Relaxed structures from a DFT study of MeOH adsorbed on a free monolayer of WS2

They can include metastable forms and reference structures, such as a clean host or a free molecule. Learned potentials proposed many of the starting structures, and made any amorphous part.

A slab (CH4OS32W16), relaxed in r2SCAN+rVV10 with the first atom held:
54
Lattice="12.6823 0 0 -6.3411 10.9832 0 0 0 20" pbc="T T F"
S 1.585 0.915 5
S 4.757 0.917 5
S 7.927 0.915 5.003
S 11.096 0.917 5
S -0.001 3.662 5
S 3.172 3.662 5
S 6.341 3.662 5.003
S 9.511 3.662 5.003
S -1.584 6.407 5.004
S 1.586 6.409 5.002
S 4.755 6.408 5.004
S 7.926 6.407 5.003
S -3.171 9.151 5
S 0.001 9.151 5.002
S 3.17 9.151 5.001
S 6.342 9.151 5.001
W 0 1.831 6.562
W 3.171 1.831 6.562
W 6.341 1.831 6.564
W 9.512 1.831 6.564
W -1.585 4.576 6.564
W 1.585 4.577 6.561
W 4.756 4.577 6.565
W 7.926 4.576 6.566
W -3.171 7.322 6.565
W 0.002 7.321 6.568
W 3.169 7.323 6.568
W 6.341 7.322 6.565
W -4.756 10.068 6.563
W -1.586 10.069 6.561
W 1.587 10.067 6.564
W 4.756 10.068 6.561
S 1.585 0.915 8.124
S 4.755 0.915 8.125
S 7.927 0.915 8.127
S 11.098 0.914 8.125
S 0.002 3.662 8.125
S 3.169 3.661 8.125
S 6.341 3.661 8.127
S 9.512 3.661 8.127
S -1.586 6.406 8.128
S 1.586 6.402 8.127
S 4.755 6.407 8.129
S 7.926 6.407 8.127
S -3.17 9.154 8.125
S -0.002 9.156 8.124
S 3.174 9.155 8.126
S 6.34 9.154 8.125
H -0.416 7.821 10.799
O 1.646 8.191 10.828
H 1.512 9.143 10.855
H 0.649 6.489 11.285
C 0.488 7.564 11.363
H 0.337 7.82 12.417

A slab (CH4OS32W16), relaxed in r2SCAN+rVV10 with the first atom held:
54
Lattice="12.6823 0 0 -6.3411 10.9832 0 0 0 20" pbc="T T F"
S 1.585 0.915 5
S 4.755 0.914 4.996
S 7.926 0.914 4.997
S 11.096 0.914 4.997
S -0.001 3.66 4.997
S 3.17 3.66 4.998
S 6.34 3.66 4.997
S 9.511 3.66 4.997
S -1.586 6.405 4.997
S 1.585 6.406 4.998
S 4.755 6.406 4.997
S 7.925 6.405 4.997
S -3.171 9.151 4.996
S -0.001 9.152 4.997
S 3.17 9.152 4.998
S 6.34 9.151 4.997
W -0.003 1.831 6.56
W 3.173 1.83 6.561
W 6.34 1.829 6.559
W 9.511 1.829 6.56
W -1.586 4.575 6.56
W 1.584 4.575 6.559
W 4.755 4.576 6.559
W 7.925 4.575 6.56
W -3.172 7.32 6.559
W -0.001 7.321 6.56
W 3.17 7.321 6.56
W 6.34 7.321 6.56
W -4.756 10.065 6.558
W -1.586 10.067 6.56
W 1.584 10.067 6.56
W 4.755 10.067 6.56
S 1.584 0.915 8.118
S 4.759 0.913 8.122
S 7.925 0.914 8.122
S 11.095 0.914 8.123
S -0.001 3.661 8.123
S 3.17 3.662 8.121
S 6.34 3.659 8.122
S 9.511 3.66 8.122
S -1.586 6.406 8.122
S 1.584 6.406 8.122
S 4.755 6.406 8.122
S 7.926 6.405 8.122
S -3.169 9.149 8.12
S -0.001 9.152 8.123
S 3.17 9.152 8.122
S 6.341 9.151 8.122
H -3.831 10.812 10.356
H 3.555 1.961 10.63
O -3.196 10.938 11.067
C 3.133 1.329 11.422
H 2.124 1.686 11.656
H 3.754 1.432 12.31

A slab (CH4OS32W16), relaxed in r2SCAN+rVV10 with the first atom held:
54
Lattice="12.6823 0 0 -6.3411 10.9832 0 0 0 20" pbc="T T F"
S 1.585 0.915 5
S 4.756 0.914 5.002
S 7.927 0.914 5.003
S 11.099 0.915 5.003
S 0.002 3.659 5.001
S 3.169 3.66 5.003
S 6.342 3.659 5.001
S 9.512 3.658 5
S -1.584 6.406 4.999
S 1.586 6.404 5.003
S 4.756 6.406 5
S 7.927 6.405 5
S -3.169 9.151 4.999
S 0.001 9.152 5.002
S 3.171 9.152 5.002
S 6.34 9.151 5
W 0.002 1.83 6.566
W 3.169 1.827 6.564
W 6.342 1.829 6.564
W 9.513 1.829 6.564
W -1.584 4.575 6.56
W 1.583 4.574 6.567
W 4.758 4.575 6.562
W 7.927 4.575 6.563
W -3.17 7.321 6.562
W 0 7.321 6.563
W 3.172 7.321 6.564
W 6.342 7.321 6.562
W -4.755 10.066 6.56
W -1.585 10.066 6.564
W 1.586 10.067 6.565
W 4.757 10.067 6.564
S 1.585 0.909 8.125
S 4.756 0.913 8.127
S 7.928 0.914 8.127
S 11.099 0.914 8.128
S -0.005 3.661 8.126
S 3.174 3.66 8.124
S 6.342 3.66 8.126
S 9.514 3.661 8.125
S -1.585 6.404 8.125
S 1.585 6.408 8.126
S 4.757 6.406 8.126
S 7.927 6.406 8.124
S -3.171 9.151 8.124
S 0 9.151 8.126
S 3.172 9.152 8.127
S 6.343 9.152 8.125
H 2.408 2.448 10.72
H 1.874 4.718 10.684
O 1.481 2.667 10.85
C 1.407 3.992 11.359
H 0.349 4.235 11.448
H 1.871 4.075 12.348

A slab (CH4OS32W16), relaxed in r2SCAN+rVV10 with the first atom held:
54
Lattice="12.6823 0 0 -6.3411 10.9832 0 0 0 20" pbc="T T F"
S 1.585 0.915 5
S 4.755 0.915 5
S 7.927 0.914 4.999
S 11.097 0.916 4.999
S 0 3.662 5
S 3.17 3.661 5
S 6.341 3.662 4.999
S 9.512 3.662 5
S -1.585 6.407 5.001
S 1.585 6.407 5
S 4.756 6.407 4.999
S 7.927 6.407 5
S -3.171 9.152 5
S 0.001 9.152 5
S 3.169 9.153 4.998
S 6.342 9.152 4.999
W 0 1.831 6.562
W 3.17 1.831 6.562
W 6.341 1.831 6.56
W 9.511 1.831 6.561
W -1.585 4.577 6.563
W 1.585 4.577 6.563
W 4.756 4.577 6.562
W 7.926 4.576 6.562
W -3.171 7.322 6.563
W 0 7.323 6.564
W 3.171 7.323 6.561
W 6.341 7.322 6.562
W -4.756 10.068 6.562
W -1.584 10.067 6.561
W 1.586 10.067 6.564
W 4.755 10.067 6.559
S 1.585 0.915 8.124
S 4.757 0.915 8.123
S 7.925 0.916 8.122
S 11.097 0.914 8.123
S 0 3.661 8.125
S 3.17 3.662 8.124
S 6.341 3.661 8.124
S 9.511 3.66 8.125
S -1.585 6.407 8.126
S 1.586 6.408 8.125
S 4.755 6.408 8.124
S 7.926 6.407 8.125
S -3.17 9.153 8.124
S 0.001 9.154 8.126
S 3.171 9.152 8.123
S 6.34 9.153 8.124
H 9.282 0.783 10.829
O 1.718 10.066 10.888
H 0.931 10.599 11.03
H 3.725 10.204 11.116
C 2.844 10.804 11.344
H 2.808 10.978 12.424
